Relaxed structures: P4/mcc NbTe4(111) on P6/mmm LaZn5(0001)

1 cell of NbTe4(111) on 3 of LaZn5(0001), with [10-1] along [1-100]; the film is strained by +1.2% and −2.3% in the plane and +0.7% along its normal. The learned potential PET-MAD placed the film on the substrate, for up to three pairs of terminations. DFT then relaxed up to 6 Å on each side of the interface, with the rest of the substrate held and the rest of the film rigid, and the same atoms of each slab alone.

The interface (9 La, 6 Nb, 24 Te and 45 Zn atoms), relaxed in r2SCAN+rVV10:
84
Lattice="0 9.3701 0 -8.1147 -4.685 0 0 0 38.4" pbc="T T F"
Zn -6.762 -2.337 7.269
Zn -4.062 -2.345 7.271
Zn -2.705 -0.002 7.271
Zn -6.766 2.34 7.271
Zn -4.057 2.348 7.269
Zn -1.357 2.34 7.271
Zn -5.41 4.683 7.271
Zn 0 4.683 7.271
Zn -1.352 7.034 7.269
La -8.113 -4.684 9.361
Zn -5.412 -3.123 9.436
La -5.409 0.001 9.361
Zn -2.707 1.562 9.436
Zn -5.409 3.123 9.435
Zn 0.001 3.123 9.435
La -2.704 4.686 9.361
Zn -0.002 6.247 9.436
Zn -2.704 7.808 9.435
Zn -6.762 -2.341 11.483
Zn -2.705 0 11.482
Zn -6.761 2.341 11.483
Zn -4.057 2.344 11.483
Zn -1.351 2.341 11.483
Zn -5.41 4.685 11.482
Zn 0 4.685 11.482
Zn -4.056 7.026 11.483
Zn -1.352 7.029 11.483
La -5.415 -0.029 13.48
La -2.709 4.716 13.468
Zn -8.107 -1.542 13.614
Zn -2.724 -1.55 13.553
Zn -8.071 1.543 13.593
Zn -2.747 1.596 13.572
Zn -5.377 3.117 13.565
Zn -5.415 6.232 13.587
La -0.026 0.007 13.664
Zn -1.457 6.856 15.509
Zn -6.627 -2.246 15.642
Zn -3.047 0.026 15.595
Zn -6.575 2.185 15.61
Zn -1.508 2.614 15.573
Zn -5.268 4.663 15.648
Zn -4.063 2.376 15.768
Zn -4.068 7.004 15.774
Zn -8.07 -0.013 15.871
Zn -2.348 -1.351 17.505
Zn -2.346 1.361 17.615
Zn -0.057 2.429 17.589
Zn -0.003 6.743 17.558
La -5.453 -0.067 17.849
La -2.628 4.756 17.803
Zn -5.732 5.873 17.793
Zn -5.928 3.36 17.875
Te -4.081 2.326 19.545
La -0.426 9.013 19.733
Te -6.874 -2.271 19.927
Te -3.421 -1.652 19.932
Nb -4.712 5.111 20.487
Te -2.009 4.742 20.991
Te -6.552 3.444 21.888
Te -1.466 1.475 22.125
Nb -3.832 2.974 22.578
Te -4.839 0.347 22.791
Te -4.629 5.801 23.202
Te -2.138 7.347 23.739
Te -1.677 3.454 24.458
Nb -2.655 0.673 24.628
Te -8.002 4.646 24.82
Te -4.714 2.586 25.283
Te -7.411 1.158 25.708
Te -4.151 -1.147 26.254
Nb -1.316 7.626 26.585
Te -2.382 4.978 26.869
Te -7.597 -2.09 27.19
Te -1.91 1.009 27.348
Te -7.047 3.263 28.195
Nb -8.098 0.578 28.423
Te -5.151 0.059 28.714
Te -2.03 7.109 29.318
Nb -6.784 -1.936 29.725
Te -4.648 5.78 30.073
Te -1.311 3.516 30.4
Te -7.498 4.807 30.542
Te -7.377 0.401 31.241

The strained slab of P4/mcc NbTe4(111) alone (6 Nb and 24 Te atoms), relaxed in r2SCAN+rVV10:
30
Lattice="0 9.3701 0 -8.1147 -4.685 0 0 0 25.6" pbc="T T F"
Te -4.784 3.287 7.1
Te -4.618 -1.094 7.821
Te -2.782 4.911 7.949
Te -7.572 -2.072 8.335
Nb -5.441 5.622 8.579
Te -2.048 1.309 8.981
Te -7.013 3.596 9.572
Nb -4.094 3.142 9.907
Te -5.152 0.445 10.116
Te -4.688 5.748 11.117
Te -2.2 7.435 11.074
Te -1.724 3.495 11.551
Nb -2.806 0.863 11.693
Te -0.001 0.088 12.004
Te -4.765 2.566 12.671
Te -7.316 1.092 12.941
Te -4.056 -1.213 13.488
Nb -1.221 7.559 13.818
Te -2.288 4.911 14.103
Te -7.502 -2.156 14.424
Te -1.815 0.943 14.582
Te -6.953 3.197 15.428
Nb -8.003 0.512 15.657
Te -5.056 -0.007 15.947
Te -1.935 7.043 16.552
Nb -6.689 -2.002 16.958
Te -4.553 5.714 17.306
Te -1.217 3.45 17.633
Te -7.403 4.741 17.776
Te -7.282 0.335 18.474

The interface (9 La, 6 Nb, 24 Te and 45 Zn atoms), relaxed in r2SCAN+rVV10:
84
Lattice="0 9.3701 0 -8.1147 -4.685 0 0 0 38.4" pbc="T T F"
Zn -5.406 -3.117 7.593
La -5.409 0.002 7.6
La 0.001 0.002 7.6
Zn -8.111 1.568 7.593
Zn -2.701 1.568 7.593
Zn -5.41 3.121 7.59
Zn 0 3.121 7.59
La -2.704 4.687 7.6
Zn -2.705 7.806 7.59
Zn -6.766 -2.344 9.681
Zn -4.057 -2.343 9.684
Zn -2.714 0 9.679
Zn -6.762 2.342 9.684
Zn -4.061 2.341 9.681
Zn -1.352 2.342 9.684
Zn -5.419 4.685 9.679
Zn -0.009 4.685 9.679
Zn -1.356 7.026 9.681
Zn -8.113 -1.562 11.776
Zn -2.704 -1.562 11.776
La -5.41 0.002 11.786
La 0 0.002 11.786
Zn -2.708 1.559 11.777
Zn -5.408 3.123 11.776
La -2.705 4.687 11.786
Zn -5.412 6.244 11.777
Zn -0.003 6.244 11.777
Zn -6.77 -2.343 13.854
Zn -2.712 0.011 13.853
Zn -4.062 2.337 13.871
Zn -6.778 2.356 13.891
Zn -1.391 2.362 13.894
Zn -5.397 4.681 13.874
Zn -0.044 4.704 13.881
Zn -4.05 7.012 13.851
Zn -1.346 7.018 13.88
La -5.448 -0.017 15.816
La -8.072 -4.656 15.914
Zn -2.655 -1.506 15.891
Zn -0.04 3.144 15.936
Zn -5.415 6.236 15.941
Zn -2.755 1.562 15.997
Zn -5.384 3.116 15.99
La -2.724 4.713 15.951
Zn -0.006 6.253 16.06
Zn -4.144 -2.095 17.851
Zn -6.897 -2.545 18.039
Zn -2.512 -0.061 17.979
Zn -1.284 2.179 18.006
Zn -4.191 2.378 18.136
Zn -0.337 4.554 18.123
Zn -1.328 7.09 18.109
Zn -6.838 2.42 18.201
Zn -5.643 4.66 18.19
Te -5.774 -0.242 19.112
Te -3.234 5.319 19.407
Te -2.712 1.555 20.217
Nb -3.297 -1.227 20.497
Te -0.571 7.65 20.631
Te -0.219 4.231 21.53
Te -5.213 -2.879 21.796
Nb -2.384 5.899 22.294
Te -3.433 3.247 22.632
Te -3.001 -0.727 23.157
Te -0.464 0.853 23.462
Te -8.112 1.585 23.952
Nb -1.08 3.625 24.142
Te -6.357 -1.798 24.377
Te -3.056 5.41 25.061
Te -5.584 3.884 25.345
Te -2.324 1.579 25.892
Nb -7.604 -3.704 26.222
Te -0.556 7.703 26.507
Te -5.77 0.636 26.828
Te -0.083 3.735 26.986
Te -5.221 5.989 27.832
Nb -6.271 3.304 28.061
Te -3.324 2.785 28.351
Te -0.203 0.465 28.956
Nb -4.957 0.79 29.362
Te -2.821 -0.864 29.71
Te -7.599 1.556 30.037
Te -5.671 -1.837 30.18
Te -5.55 3.127 30.878
